Relaxed structures from a DFT study of In on Ga's site at the intrinsic stacking fault on (111) in GaN (F-43m)

They can include metastable forms and reference structures, such as a clean host or a free molecule. Learned potentials proposed many of the starting structures, and made any amorphous part.

A guest at one site (Ga95InN96), relaxed in r2SCAN:
192
Lattice="9.543 -5.5097 0 0 11.0193 0 0 0 20.7713" pbc="T T T"
Ga 4.773 -2.755 -0.001
Ga 7.954 -2.756 0.003
Ga 0 0 0.003
Ga 3.181 0 0.003
Ga 6.363 -0.001 -0.001
Ga 1.591 2.755 0.003
Ga 4.77 2.754 0.003
Ga 7.952 2.754 -0.001
Ga 0 5.51 -0.001
Ga 3.181 5.51 -0.001
Ga 6.362 5.509 -0.001
Ga 1.591 8.266 0.003
N 4.771 -2.755 1.947
N 6.362 0 1.947
N 7.953 2.755 1.947
N 0 5.509 1.947
N 3.182 5.509 1.947
N 6.363 5.51 1.947
N 7.954 -2.756 1.95
N 0 0 1.951
N 3.181 0 1.951
N 1.591 2.755 1.951
N 4.77 2.754 1.95
N 1.591 8.266 1.95
Ga 6.361 -3.673 2.592
Ga 1.591 -0.917 2.597
Ga 4.772 -0.919 2.594
Ga 7.952 -0.918 2.592
Ga 0.002 1.836 2.597
Ga 3.18 1.836 2.597
Ga 6.363 1.837 2.592
Ga 1.591 4.592 2.594
Ga 4.773 4.592 2.592
Ga 7.952 4.591 2.594
Ga 0 7.345 2.592
Ga 3.181 7.345 2.592
N 6.359 -3.671 4.539
N 1.591 -0.917 4.547
N 4.772 -0.918 4.542
N 7.949 -0.917 4.539
N 0.001 1.836 4.547
N 3.18 1.836 4.547
N 6.365 1.839 4.539
N 1.591 4.591 4.542
N 4.776 4.593 4.539
N 7.953 4.591 4.542
N 0.001 7.342 4.539
N 3.181 7.342 4.539
Ga 7.948 -4.589 5.183
Ga 6.361 -1.836 5.19
Ga 9.539 -1.833 5.183
Ga 1.591 0.918 5.2
Ga 4.777 0.92 5.183
Ga 7.953 0.918 5.187
Ga 3.186 3.676 5.183
Ga 6.363 3.674 5.19
Ga 1.591 6.427 5.19
Ga 4.772 6.428 5.187
Ga 0 9.177 5.183
Ga 3.182 9.177 5.183
N 6.362 -1.837 7.14
N 9.533 -1.828 7.127
N 4.785 0.923 7.127
N 7.953 0.918 7.134
N 3.192 3.682 7.127
N 6.362 3.673 7.139
N 9.541 3.66 7.127
N 1.591 6.428 7.14
N 4.772 6.428 7.134
N 7.94 6.432 7.127
N 3.184 9.169 7.127
N 1.591 0.918 7.162
Ga 7.954 -2.755 7.787
Ga 3.208 -0.015 7.761
Ga 6.368 -0.001 7.788
Ga 9.541 0.006 7.788
Ga 1.591 2.785 7.761
Ga 4.771 2.754 7.787
Ga 7.949 2.75 7.788
Ga 3.183 5.515 7.788
Ga 6.356 5.508 7.788
Ga 9.517 5.494 7.761
Ga 1.591 8.265 7.787
Ga 4.776 8.26 7.788
N 7.961 -2.759 9.739
N 3.312 -0.076 9.686
N 6.389 -0.009 9.736
N 9.538 0.027 9.736
N 7.932 2.737 9.735
N 4.764 2.75 9.739
N 1.591 2.906 9.686
N 9.413 5.434 9.686
N 3.186 5.537 9.736
N 6.336 5.5 9.735
N 4.793 8.246 9.736
N 1.591 8.274 9.739
Ga 6.369 -1.84 10.384
Ga 9.531 -1.799 10.385
In 1.591 0.918 10.385
Ga 4.811 0.91 10.385
Ga 7.953 0.918 10.391
Ga 9.516 3.644 10.385
Ga 3.193 3.711 10.385
Ga 6.356 3.669 10.384
Ga 1.591 6.435 10.384
Ga 4.772 6.428 10.391
Ga 7.914 6.419 10.385
Ga 3.208 9.153 10.385
N 3.185 -1.836 12.337
N 6.365 -1.838 12.335
N 4.773 0.915 12.337
N 7.953 0.918 12.34
N 0.003 3.676 12.337
N 3.179 3.676 12.337
N 6.359 3.671 12.335
N 9.539 3.673 12.337
N 1.591 6.431 12.335
N 4.772 6.428 12.34
N 7.951 6.424 12.337
N 1.591 0.918 12.495
Ga 4.776 -2.756 12.985
Ga 7.956 -2.757 12.981
Ga 3.199 -0.01 13.023
Ga 6.365 -0.004 12.985
Ga 1.591 2.775 13.022
Ga 4.769 2.753 12.981
Ga 7.948 2.754 12.985
Ga 0.002 5.514 12.985
Ga 3.18 5.514 12.985
Ga 6.359 5.506 12.985
Ga 9.526 5.499 13.022
Ga 1.591 8.268 12.981
N 4.775 -2.756 14.935
N 7.956 -2.757 14.932
N 6.365 -0.003 14.935
N 4.769 2.753 14.932
N 7.949 2.754 14.935
N 0.002 5.513 14.935
N 3.18 5.513 14.935
N 6.36 5.507 14.935
N 1.591 8.268 14.932
N 3.193 -0.007 14.964
N 1.591 2.768 14.964
N 9.532 5.503 14.964
Ga 6.365 -3.676 15.58
Ga 1.591 -0.919 15.591
Ga 4.781 -0.924 15.595
Ga 7.956 -0.92 15.58
Ga 0 1.837 15.591
Ga 3.182 1.837 15.591
Ga 6.36 1.834 15.58
Ga 1.591 4.602 15.595
Ga 4.768 4.59 15.58
Ga 7.943 4.586 15.595
Ga 0 7.35 15.58
Ga 3.182 7.35 15.58
N 6.364 -3.675 17.529
N 1.591 -0.919 17.538
N 4.777 -0.921 17.54
N 7.955 -0.919 17.529
N 0 1.837 17.538
N 3.182 1.837 17.538
N 6.361 1.835 17.529
N 1.591 4.597 17.54
N 4.77 4.59 17.529
N 7.948 4.588 17.54
N 0 7.348 17.529
N 3.182 7.348 17.529
Ga 3.183 -1.837 18.181
Ga 6.367 -1.839 18.18
Ga 1.591 0.918 18.182
Ga 4.772 0.917 18.181
Ga 7.953 0.918 18.175
Ga 0.001 3.674 18.181
Ga 3.18 3.674 18.181
Ga 6.358 3.67 18.18
Ga 9.542 3.673 18.181
Ga 1.591 6.433 18.18
Ga 4.772 6.428 18.175
Ga 7.952 6.426 18.181
N 7.953 -4.592 20.128
N 3.182 -1.837 20.128
N 6.365 -1.838 20.127
N 1.591 0.918 20.129
N 4.772 0.918 20.128
N 7.953 0.918 20.123
N 0.001 3.673 20.128
N 3.181 3.673 20.128
N 6.36 3.671 20.127
N 1.591 6.431 20.127
N 4.772 6.428 20.123
N 0 9.183 20.128

A guest at one site (Ga95InN96), relaxed in r2SCAN:
192
Lattice="9.543 -5.5097 0 0 11.0193 0 0 0 20.7713" pbc="T T T"
Ga 6.362 0 0.001
Ga 3.181 5.51 0.001
N 4.764 -2.75 1.942
N 7.952 -2.756 1.944
N 0 0 1.945
N 3.181 0.001 1.944
N 1.592 2.753 1.944
N 4.78 2.759 1.942
N 7.955 2.754 1.944
N 0 5.5 1.942
N 6.363 5.511 1.944
N 1.589 8.264 1.944
N 6.362 0 1.951
N 3.181 5.51 1.951
Ga 6.354 -3.668 2.581
Ga 1.591 -0.918 2.59
Ga 4.769 -0.916 2.595
Ga 7.953 -0.922 2.595
Ga 0 1.837 2.59
Ga 3.19 1.841 2.581
Ga 6.366 1.838 2.595
Ga 1.591 4.588 2.595
Ga 4.775 4.593 2.595
Ga 7.953 4.591 2.59
Ga 0 7.336 2.581
Ga 3.178 7.348 2.595
N 6.342 -3.661 4.521
N 1.589 -0.917 4.541
N 4.765 -0.913 4.545
N 7.951 -0.927 4.545
N 0 1.834 4.541
N 3.202 1.848 4.521
N 6.37 1.839 4.545
N 1.592 4.583 4.545
N 4.778 4.597 4.545
N 7.955 4.593 4.541
N 0 7.322 4.521
N 3.173 7.349 4.545
Ga 7.928 -4.577 5.159
Ga 3.177 -1.834 5.195
Ga 6.354 -1.834 5.189
Ga 1.616 0.932 5.159
Ga 4.779 0.924 5.189
Ga 7.955 0.909 5.189
Ga 0 3.667 5.195
Ga 3.19 3.676 5.189
Ga 6.367 3.676 5.195
Ga 1.589 6.419 5.189
Ga 4.765 6.434 5.19
Ga 0 9.154 5.159
N 7.824 -4.517 7.087
N 3.174 -1.832 7.147
N 6.34 -1.82 7.139
N 4.797 0.929 7.139
N 7.95 0.89 7.139
N 1.719 0.992 7.087
N 0 3.664 7.147
N 3.204 3.689 7.139
N 6.37 3.678 7.147
N 1.594 6.4 7.139
N 4.746 6.439 7.139
N 0.001 9.035 7.087
Ga 4.764 -2.751 7.794
Ga 7.925 -2.726 7.79
In 0 0 7.792
Ga 3.22 0.009 7.79
Ga 6.363 0 7.795
Ga 7.942 2.717 7.79
Ga 1.618 2.783 7.79
Ga 4.78 2.759 7.794
Ga 0.001 5.501 7.794
Ga 3.181 5.509 7.795
Ga 6.324 5.519 7.79
Ga 1.602 8.226 7.79
N 4.769 -2.753 9.743
N 7.95 -2.756 9.742
N 3.182 0.003 9.742
N 6.363 0 9.744
N 1.594 2.754 9.742
N 4.774 2.756 9.743
N 7.955 2.752 9.742
N 0.001 5.507 9.743
N 3.181 5.51 9.744
N 6.361 5.513 9.742
N 1.589 8.262 9.742
N 0 0 9.9
Ga 7.935 -4.581 10.428
Ga 3.178 -1.835 10.39
Ga 6.359 -1.835 10.392
Ga 1.609 0.928 10.428
Ga 4.775 0.92 10.392
Ga 7.953 0.915 10.392
Ga 0 3.669 10.39
Ga 3.185 3.675 10.392
Ga 6.366 3.675 10.39
Ga 1.591 6.424 10.392
Ga 4.769 6.43 10.392
Ga 0 9.162 10.428
N 3.18 -1.836 12.34
N 6.361 -1.836 12.34
N 4.773 0.919 12.34
N 7.953 0.916 12.34
N 0 3.671 12.34
N 3.183 3.674 12.34
N 6.364 3.674 12.34
N 1.591 6.426 12.34
N 4.77 6.428 12.34
N 7.942 -4.585 12.367
N 1.602 0.924 12.368
N 0 9.17 12.368
Ga 4.771 -2.755 12.984
Ga 7.951 -2.749 12.994
Ga 0 0 12.985
Ga 3.188 -0.001 12.994
Ga 6.362 0 12.985
Ga 7.949 2.75 12.994
Ga 1.593 2.761 12.994
Ga 4.773 2.755 12.984
Ga 0 5.509 12.984
Ga 3.181 5.509 12.985
Ga 6.356 5.508 12.994
Ga 1.595 8.26 12.994
N 4.773 -2.756 14.933
N 7.953 -2.752 14.94
N 0 0 14.936
N 3.184 -0.002 14.94
N 6.362 0 14.934
N 1.591 2.758 14.94
N 4.771 2.754 14.933
N 7.95 2.753 14.94
N 0 5.511 14.933
N 3.181 5.509 14.934
N 6.359 5.508 14.94
N 1.594 8.263 14.94
Ga 6.363 -3.673 15.582
Ga 1.591 -0.918 15.582
Ga 4.774 -0.92 15.583
Ga 7.953 -0.916 15.583
Ga 0 1.836 15.582
Ga 3.181 1.836 15.582
Ga 6.36 1.835 15.583
Ga 1.591 4.594 15.583
Ga 4.77 4.59 15.583
Ga 7.953 4.591 15.582
Ga 0 7.346 15.582
Ga 3.184 7.345 15.583
N 6.362 -3.673 17.531
N 1.591 -0.918 17.529
N 4.773 -0.919 17.53
N 7.953 -0.917 17.53
N 0 1.836 17.529
N 3.182 1.837 17.531
N 6.361 1.836 17.53
N 1.591 4.592 17.53
N 4.771 4.591 17.53
N 7.953 4.591 17.529
N 0 7.346 17.531
N 3.182 7.345 17.53
Ga 7.953 -4.592 18.175
Ga 3.181 -1.837 18.174
Ga 6.363 -1.837 18.177
Ga 1.591 0.918 18.175
Ga 4.772 0.918 18.177
Ga 7.952 0.919 18.177
Ga 0 3.673 18.174
Ga 3.181 3.673 18.177
Ga 6.363 3.673 18.174
Ga 1.591 6.428 18.177
Ga 4.772 6.427 18.177
Ga 0 9.183 18.175
N 7.953 -4.592 20.123
N 3.18 -1.836 20.121
N 6.362 -1.836 20.125
N 1.591 0.918 20.123
N 4.773 0.918 20.125
N 7.953 0.917 20.125
N 0 3.671 20.121
N 3.182 3.673 20.125
N 6.364 3.674 20.121
N 1.591 6.427 20.125
N 4.771 6.428 20.125
N 0 9.183 20.123
Ga 4.769 -2.753 20.767
Ga 7.953 -2.755 20.768
Ga 0 0 20.768
Ga 3.181 0 20.768
Ga 1.591 2.755 20.768
Ga 4.775 2.756 20.767
Ga 7.953 2.755 20.768
Ga 0 5.506 20.767
Ga 6.363 5.509 20.768
Ga 1.591 8.265 20.768

A guest at one site (Ga95InN96), relaxed in r2SCAN:
192
Lattice="9.543 -5.5097 0 0 11.0193 0 0 0 20.7713" pbc="T T T"
Ga 4.777 -2.758 0.006
Ga 7.954 -2.754 0.006
Ga 0.001 0 0.008
Ga 3.182 -0.002 0.007
Ga 6.363 0 0
Ga 1.59 2.756 0.006
Ga 4.767 2.752 0.006
Ga 7.952 2.755 0.006
Ga 0.001 5.515 0.006
Ga 3.182 5.509 0
Ga 6.362 5.508 0.006
Ga 1.593 8.265 0.006
N 6.363 0 1.948
N 3.182 5.509 1.948
N 4.775 -2.757 1.953
N 7.954 -2.755 1.954
N 0.001 0 1.955
N 3.182 -0.001 1.954
N 1.591 2.755 1.954
N 4.769 2.753 1.953
N 7.953 2.755 1.954
N 0.001 5.513 1.953
N 6.363 5.509 1.954
N 1.592 8.265 1.954
Ga 6.365 -3.674 2.6
Ga 1.591 -0.918 2.6
Ga 4.773 -0.919 2.596
Ga 7.953 -0.917 2.596
Ga 0.001 1.836 2.6
Ga 3.18 1.835 2.6
Ga 6.362 1.836 2.596
Ga 1.591 4.592 2.596
Ga 4.771 4.591 2.596
Ga 7.953 4.591 2.6
Ga 0.001 7.348 2.6
Ga 3.183 7.345 2.596
N 6.364 -3.674 4.548
N 1.591 -0.918 4.549
N 4.773 -0.918 4.543
N 7.953 -0.918 4.543
N 0.001 1.836 4.549
N 3.18 1.835 4.548
N 6.363 1.836 4.543
N 1.592 4.591 4.543
N 4.772 4.591 4.543
N 7.953 4.591 4.549
N 0.001 7.348 4.548
N 3.182 7.345 4.543
Ga 7.954 -4.592 5.196
Ga 3.183 -1.838 5.188
Ga 6.362 -1.836 5.19
Ga 1.59 0.917 5.196
Ga 4.773 0.918 5.19
Ga 7.953 0.917 5.19
Ga 0.001 3.675 5.188
Ga 3.182 3.673 5.19
Ga 6.361 3.672 5.188
Ga 1.591 6.427 5.19
Ga 4.772 6.428 5.19
Ga 0.001 9.184 5.196
N 7.954 -4.592 7.147
N 3.184 -1.838 7.134
N 6.361 -1.836 7.136
N 1.59 0.918 7.147
N 4.774 0.919 7.137
N 7.953 0.916 7.136
N 0.001 3.676 7.134
N 3.184 3.674 7.137
N 6.36 3.671 7.134
N 1.591 6.425 7.136
N 4.77 6.429 7.136
N 0.001 9.183 7.147
Ga 4.773 -2.756 7.788
Ga 7.953 -2.749 7.781
Ga 0.001 0 7.801
Ga 3.187 -0.003 7.781
Ga 6.363 0 7.786
Ga 1.591 2.761 7.781
Ga 4.771 2.754 7.788
Ga 7.948 2.751 7.781
Ga 0.001 5.511 7.788
Ga 3.182 5.509 7.786
Ga 6.357 5.507 7.781
Ga 1.596 8.261 7.781
N 4.773 -2.756 9.736
N 7.951 -2.741 9.724
N 3.194 -0.005 9.724
N 6.363 0 9.731
N 7.942 2.746 9.724
N 1.593 2.768 9.724
N 4.771 2.754 9.736
N 0.001 5.511 9.736
N 3.182 5.509 9.731
N 6.35 5.504 9.724
N 1.602 8.256 9.724
N 0.001 0 9.762
Ga 7.926 -4.576 10.356
Ga 3.182 -1.837 10.381
Ga 6.359 -1.832 10.382
Ga 1.618 0.934 10.357
Ga 4.778 0.919 10.382
Ga 7.951 0.913 10.382
Ga 0.001 3.673 10.381
Ga 3.185 3.677 10.382
Ga 6.362 3.673 10.381
Ga 1.593 6.423 10.382
Ga 4.766 6.428 10.382
Ga 0.001 9.152 10.357
N 7.822 -4.516 12.283
N 3.176 -1.834 12.331
N 6.343 -1.819 12.331
N 4.797 0.926 12.331
N 7.947 0.892 12.331
N 1.722 0.993 12.283
N 0 3.667 12.331
N 3.201 3.691 12.331
N 6.368 3.676 12.331
N 1.597 6.402 12.331
N 4.747 6.436 12.331
N 0 9.031 12.283
Ga 4.768 -2.753 12.977
Ga 7.93 -2.723 12.978
In 0 0 12.98
Ga 3.22 0.004 12.978
Ga 6.362 0 12.984
Ga 7.937 2.718 12.978
Ga 1.614 2.786 12.978
Ga 4.776 2.757 12.977
Ga 0 5.504 12.977
Ga 3.181 5.509 12.984
Ga 6.323 5.514 12.978
Ga 1.607 8.228 12.978
N 4.774 -2.756 14.93
N 7.955 -2.753 14.932
N 3.183 -0.003 14.932
N 6.363 0 14.935
N 1.589 2.757 14.932
N 4.77 2.754 14.93
N 7.95 2.755 14.932
N 0.001 5.511 14.929
N 3.182 5.509 14.935
N 6.361 5.507 14.932
N 1.594 8.264 14.932
N 0.001 0 15.092
Ga 6.364 -3.674 15.579
Ga 1.609 -0.929 15.619
Ga 4.775 -0.921 15.583
Ga 7.954 -0.915 15.583
Ga 3.18 1.835 15.579
Ga 6.359 1.835 15.583
Ga 0.001 1.857 15.619
Ga 1.59 4.595 15.583
Ga 4.769 4.588 15.583
Ga 7.935 4.581 15.619
Ga 0.001 7.348 15.579
Ga 3.185 7.345 15.583
N 6.365 -3.675 17.529
N 4.774 -0.921 17.532
N 7.954 -0.915 17.532
N 3.179 1.835 17.529
N 6.359 1.836 17.532
N 1.59 4.594 17.532
N 4.77 4.588 17.532
N 0.001 7.349 17.529
N 3.185 7.345 17.532
N 1.603 -0.925 17.561
N 0.001 1.85 17.561
N 7.941 4.584 17.561
Ga 7.953 -4.591 18.188
Ga 3.191 -1.842 18.192
Ga 6.366 -1.838 18.177
Ga 1.592 0.918 18.188
Ga 4.77 0.916 18.177
Ga 7.952 0.921 18.177
Ga 0.001 3.684 18.192
Ga 3.178 3.672 18.177
Ga 6.353 3.667 18.192
Ga 1.592 6.431 18.177
Ga 4.775 6.425 18.177
Ga 0.001 9.182 18.188
N 7.952 -4.591 20.135
N 3.187 -1.84 20.137
N 6.365 -1.838 20.126
N 1.592 0.918 20.135
N 4.77 0.917 20.127
N 7.953 0.92 20.126
N 0.001 3.679 20.137
N 3.18 3.672 20.126
N 6.358 3.67 20.137
N 1.592 6.43 20.126
N 4.774 6.426 20.126
N 0.001 9.182 20.135

A guest at one site (Ga95InN96), relaxed in r2SCAN:
192
Lattice="9.543 -5.5097 0 0 11.0193 0 0 0 20.7713" pbc="T T T"
N 7.932 -2.742 1.924
N 0.003 0.002 1.944
N 3.179 0.002 1.944
N 6.356 0.006 1.947
N 9.541 -0.008 1.947
N 1.591 2.752 1.944
N 4.792 2.767 1.924
N 7.961 2.758 1.947
N 3.183 5.502 1.947
N 6.368 5.516 1.947
N 1.591 8.241 1.924
N 4.764 8.268 1.947
Ga 6.355 -3.667 2.592
Ga 9.518 -3.658 2.563
Ga 4.767 -0.915 2.596
Ga 7.944 -0.915 2.592
Ga 6.369 1.843 2.592
Ga 3.206 1.852 2.563
Ga 1.591 4.587 2.596
Ga 4.78 4.595 2.592
Ga 7.957 4.595 2.596
Ga 0.002 7.338 2.592
Ga 3.18 7.338 2.592
Ga 1.591 10.073 2.563
N 9.414 -3.598 4.492
N 4.766 -0.914 4.548
N 7.931 -0.901 4.543
N 6.387 1.848 4.543
N 9.54 1.81 4.543
N 3.31 1.911 4.492
N 1.591 4.585 4.548
N 4.793 4.608 4.543
N 7.958 4.595 4.548
N 3.185 7.32 4.543
N 6.337 7.357 4.543
N 1.591 9.953 4.492
Ga 6.356 -1.833 5.195
Ga 9.518 -1.805 5.192
In 1.591 0.919 5.195
Ga 4.811 0.925 5.192
Ga 7.953 0.919 5.196
Ga 9.529 3.637 5.192
Ga 3.206 3.704 5.192
Ga 6.368 3.677 5.195
Ga 1.591 6.422 5.195
Ga 4.772 6.429 5.196
Ga 7.914 6.435 5.192
Ga 3.195 9.147 5.192
N 7.952 -4.592 7.146
N 3.183 -1.836 7.146
N 6.363 -1.836 7.147
N 4.773 0.918 7.146
N 7.953 0.919 7.148
N 0.001 3.675 7.146
N 3.181 3.675 7.146
N 6.361 3.673 7.147
N 9.542 3.673 7.146
N 1.591 6.429 7.147
N 4.772 6.429 7.148
N 1.591 0.919 7.306
Ga 4.774 -2.756 7.798
Ga 7.954 -2.755 7.797
Ga 3.199 -0.01 7.832
Ga 6.365 0 7.798
Ga 1.591 2.776 7.832
Ga 4.771 2.755 7.797
Ga 7.951 2.754 7.798
Ga 0 5.513 7.798
Ga 3.182 5.513 7.798
Ga 6.36 5.509 7.798
Ga 9.525 5.5 7.832
Ga 1.591 8.266 7.797
N 4.773 -2.755 9.745
N 7.954 -2.755 9.746
N 6.364 0 9.745
N 4.771 2.755 9.746
N 7.952 2.754 9.745
N 0 5.512 9.745
N 3.182 5.512 9.745
N 6.361 5.51 9.745
N 1.591 8.266 9.746
N 3.192 -0.006 9.772
N 1.591 2.768 9.772
N 9.532 5.504 9.772
Ga 6.362 -1.836 10.392
Ga 9.539 -1.831 10.402
Ga 1.591 0.919 10.39
Ga 4.778 0.92 10.402
Ga 7.953 0.919 10.392
Ga 3.186 3.678 10.402
Ga 6.362 3.674 10.392
Ga 9.541 3.668 10.402
Ga 1.591 6.429 10.392
Ga 4.772 6.429 10.392
Ga 7.947 6.43 10.402
Ga 3.183 9.177 10.402
N 7.95 -4.589 12.346
N 6.361 -1.836 12.339
N 9.54 -1.835 12.346
N 1.591 0.919 12.34
N 4.774 0.921 12.346
N 7.953 0.919 12.339
N 3.184 3.675 12.346
N 6.363 3.674 12.339
N 1.591 6.428 12.339
N 4.772 6.428 12.339
N 0 9.18 12.346
N 3.181 9.18 12.346
Ga 4.773 -2.755 12.986
Ga 7.951 -2.753 12.988
Ga 0 0.001 12.982
Ga 3.181 0.001 12.982
Ga 6.364 0 12.986
Ga 1.591 2.755 12.982
Ga 4.774 2.757 12.988
Ga 7.952 2.754 12.986
Ga 0 5.512 12.986
Ga 3.182 5.512 12.986
Ga 6.361 5.51 12.986
Ga 1.591 8.263 12.988
N 4.772 -2.755 14.933
N 7.952 -2.754 14.935
N 0 0.001 14.931
N 3.181 0.001 14.931
N 6.363 0 14.933
N 1.591 2.755 14.931
N 4.772 2.756 14.935
N 7.952 2.755 14.933
N 0 5.511 14.933
N 3.181 5.511 14.933
N 6.361 5.51 14.933
N 1.591 8.264 14.935
Ga 6.362 -3.673 15.58
Ga 1.591 -0.917 15.577
Ga 4.771 -0.917 15.576
Ga 7.953 -0.917 15.58
Ga 0 1.837 15.577
Ga 3.181 1.837 15.577
Ga 6.362 1.837 15.58
Ga 1.591 4.591 15.576
Ga 4.771 4.592 15.58
Ga 7.953 4.592 15.576
Ga 0 7.347 15.58
Ga 3.182 7.347 15.58
N 6.361 -3.672 17.528
N 1.591 -0.917 17.525
N 4.77 -0.917 17.523
N 7.952 -0.917 17.528
N 0 1.837 17.525
N 3.181 1.837 17.525
N 6.363 1.837 17.528
N 1.591 4.59 17.523
N 4.772 4.593 17.528
N 7.954 4.593 17.523
N 0 7.346 17.528
N 3.181 7.346 17.528
Ga 7.953 -4.591 18.171
Ga 3.181 -1.836 18.171
Ga 6.359 -1.834 18.17
Ga 1.591 0.919 18.171
Ga 4.771 0.919 18.171
Ga 7.953 0.919 18.176
Ga 0 3.673 18.171
Ga 3.181 3.673 18.171
Ga 6.365 3.675 18.17
Ga 1.591 6.425 18.17
Ga 4.772 6.429 18.176
Ga 0 9.184 18.171
N 7.953 -4.589 20.118
N 3.18 -1.836 20.118
N 6.354 -1.831 20.116
N 1.591 0.919 20.119
N 4.771 0.92 20.118
N 7.953 0.919 20.125
N -0.001 3.672 20.118
N 3.182 3.672 20.118
N 6.37 3.678 20.116
N 1.591 6.42 20.116
N 4.772 6.429 20.125
N 0.002 9.183 20.118
Ga 4.768 -2.753 20.769
Ga 7.944 -2.749 20.755
Ga 0 0.001 20.764
Ga 3.181 0.001 20.764
Ga 6.359 0.003 20.769
Ga 1.591 2.755 20.764
Ga 4.78 2.76 20.755
Ga 7.956 2.757 20.769
Ga 0 5.507 20.769
Ga 3.182 5.507 20.769
Ga 6.365 5.513 20.769
Ga 1.591 8.255 20.755

A guest at one site (Ga95InN96), relaxed in r2SCAN:
192
Lattice="9.543 -5.5097 0 0 11.0193 0 0 0 20.7713" pbc="T T T"
Ga 4.775 -2.756 0.005
Ga 7.955 -2.756 0.002
Ga 3.199 -0.01 0.041
Ga 6.365 -0.002 0.005
Ga 1.591 2.776 0.041
Ga 4.77 2.754 0.002
Ga 7.95 2.754 0.005
Ga 0.001 5.513 0.005
Ga 3.181 5.513 0.005
Ga 6.36 5.508 0.005
Ga 9.526 5.5 0.041
Ga 1.591 8.267 0.002
N 4.775 -2.755 1.955
N 7.955 -2.756 1.952
N 3.193 -0.007 1.984
N 6.365 -0.002 1.955
N 1.591 2.769 1.984
N 4.77 2.754 1.952
N 7.95 2.754 1.955
N 0.001 5.513 1.955
N 3.18 5.513 1.955
N 6.36 5.508 1.955
N 9.532 5.503 1.984
N 1.591 8.267 1.952
Ga 6.365 -3.675 2.6
Ga 1.591 -0.918 2.611
Ga 4.781 -0.923 2.615
Ga 7.956 -0.919 2.6
Ga 0 1.837 2.611
Ga 3.182 1.837 2.611
Ga 6.36 1.835 2.6
Ga 1.591 4.602 2.615
Ga 4.769 4.591 2.6
Ga 7.944 4.586 2.615
Ga 0 7.35 2.6
Ga 3.182 7.35 2.6
N 6.364 -3.674 4.55
N 7.955 -0.919 4.55
N 6.361 1.836 4.55
N 4.77 4.591 4.55
N 0 7.348 4.55
N 3.182 7.348 4.55
N 1.591 -0.919 4.558
N 4.777 -0.921 4.56
N 0 1.837 4.558
N 3.182 1.837 4.558
N 1.591 4.597 4.56
N 7.948 4.589 4.56
Ga 7.952 -4.592 5.2
Ga 3.183 -1.836 5.2
Ga 6.367 -1.839 5.2
Ga 1.591 0.919 5.201
Ga 4.773 0.917 5.2
Ga 7.953 0.919 5.195
Ga 0.001 3.675 5.2
Ga 3.181 3.675 5.2
Ga 6.358 3.671 5.2
Ga 1.591 6.433 5.2
Ga 4.772 6.428 5.195
Ga -0.001 9.183 5.2
N 7.953 -4.591 7.148
N 3.182 -1.836 7.148
N 6.364 -1.837 7.147
N 1.591 0.919 7.148
N 4.772 0.918 7.148
N 7.953 0.919 7.143
N 0 3.674 7.148
N 3.182 3.674 7.148
N 6.361 3.672 7.147
N 1.591 6.43 7.147
N 4.772 6.428 7.143
N 0 9.183 7.148
Ga 4.772 -2.755 7.793
Ga 7.954 -2.755 7.795
Ga 0 0 7.794
Ga 3.182 0 7.794
Ga 6.363 0 7.793
Ga 1.591 2.756 7.794
Ga 4.771 2.755 7.795
Ga 7.953 2.754 7.793
Ga 0 5.511 7.793
Ga 3.182 5.511 7.793
Ga 6.362 5.51 7.793
Ga 1.591 8.266 7.795
N 4.771 -2.756 9.738
N 7.952 -2.754 9.741
N 0 0 9.74
N 3.182 0 9.74
N 6.363 0.002 9.738
N 1.591 2.755 9.74
N 4.773 2.756 9.741
N 7.954 2.754 9.738
N -0.001 5.51 9.738
N 3.183 5.51 9.738
N 6.362 5.511 9.738
N 1.591 8.264 9.741
Ga 7.953 -4.591 10.384
Ga 3.182 -1.836 10.384
Ga 6.36 -1.835 10.382
Ga 1.591 0.919 10.384
Ga 4.772 0.918 10.384
Ga 7.953 0.919 10.386
Ga 0 3.674 10.384
Ga 3.182 3.674 10.384
Ga 6.365 3.675 10.382
Ga 1.591 6.425 10.382
Ga 4.772 6.428 10.386
Ga 0 9.183 10.384
N 7.953 -4.59 12.33
N 3.18 -1.837 12.33
N 6.355 -1.832 12.327
N 1.591 0.919 12.331
N 4.772 0.92 12.329
N 7.953 0.919 12.334
N -0.001 3.672 12.33
N 3.182 3.672 12.329
N 6.37 3.678 12.327
N 1.591 6.419 12.327
N 4.772 6.428 12.334
N 0.002 9.183 12.329
Ga 4.769 -2.753 12.977
Ga 7.945 -2.75 12.963
Ga 0 0 12.973
Ga 3.182 0 12.973
Ga 6.36 0.002 12.977
Ga 1.591 2.755 12.973
Ga 4.78 2.76 12.963
Ga 7.956 2.756 12.977
Ga 0 5.507 12.977
Ga 3.182 5.507 12.977
Ga 6.365 5.512 12.977
Ga 1.591 8.255 12.963
N 7.932 -2.743 14.904
N 0.003 0.002 14.924
N 3.179 0.002 14.924
N 6.357 0.006 14.926
N 9.542 -0.008 14.926
N 1.591 2.752 14.924
N 4.793 2.767 14.904
N 7.961 2.758 14.926
N 3.183 5.502 14.926
N 6.368 5.515 14.926
N 1.591 8.241 14.904
N 4.764 8.267 14.926
Ga 9.519 -3.658 15.543
Ga 3.206 1.851 15.543
Ga 1.591 10.073 15.542
Ga 6.356 -3.667 15.572
Ga 4.768 -0.916 15.576
Ga 7.945 -0.915 15.572
Ga 6.369 1.843 15.572
Ga 1.591 4.587 15.575
Ga 4.78 4.595 15.572
Ga 7.957 4.594 15.576
Ga 0.002 7.338 15.572
Ga 3.18 7.338 15.572
N 9.415 -3.599 17.471
N 4.766 -0.915 17.527
N 7.932 -0.902 17.522
N 6.387 1.847 17.522
N 9.54 1.81 17.522
N 3.31 1.911 17.471
N 1.591 4.585 17.527
N 4.793 4.608 17.522
N 7.959 4.595 17.527
N 3.185 7.32 17.522
N 6.338 7.356 17.522
N 1.591 9.953 17.471
Ga 6.357 -1.833 18.174
Ga 9.519 -1.806 18.171
In 1.591 0.918 18.175
Ga 4.811 0.924 18.171
Ga 7.953 0.919 18.176
Ga 9.529 3.637 18.171
Ga 3.206 3.704 18.171
Ga 6.368 3.677 18.174
Ga 1.591 6.422 18.174
Ga 4.772 6.428 18.176
Ga 7.914 6.434 18.171
Ga 3.196 9.147 18.171
N 3.184 -1.836 20.126
N 6.364 -1.837 20.125
N 4.773 0.916 20.126
N 7.953 0.919 20.128
N 0.002 3.675 20.126
N 3.18 3.675 20.126
N 6.361 3.673 20.125
N 9.541 3.674 20.126
N 1.591 6.43 20.125
N 4.772 6.428 20.128
N 7.952 6.426 20.126
N 1.591 0.919 20.287
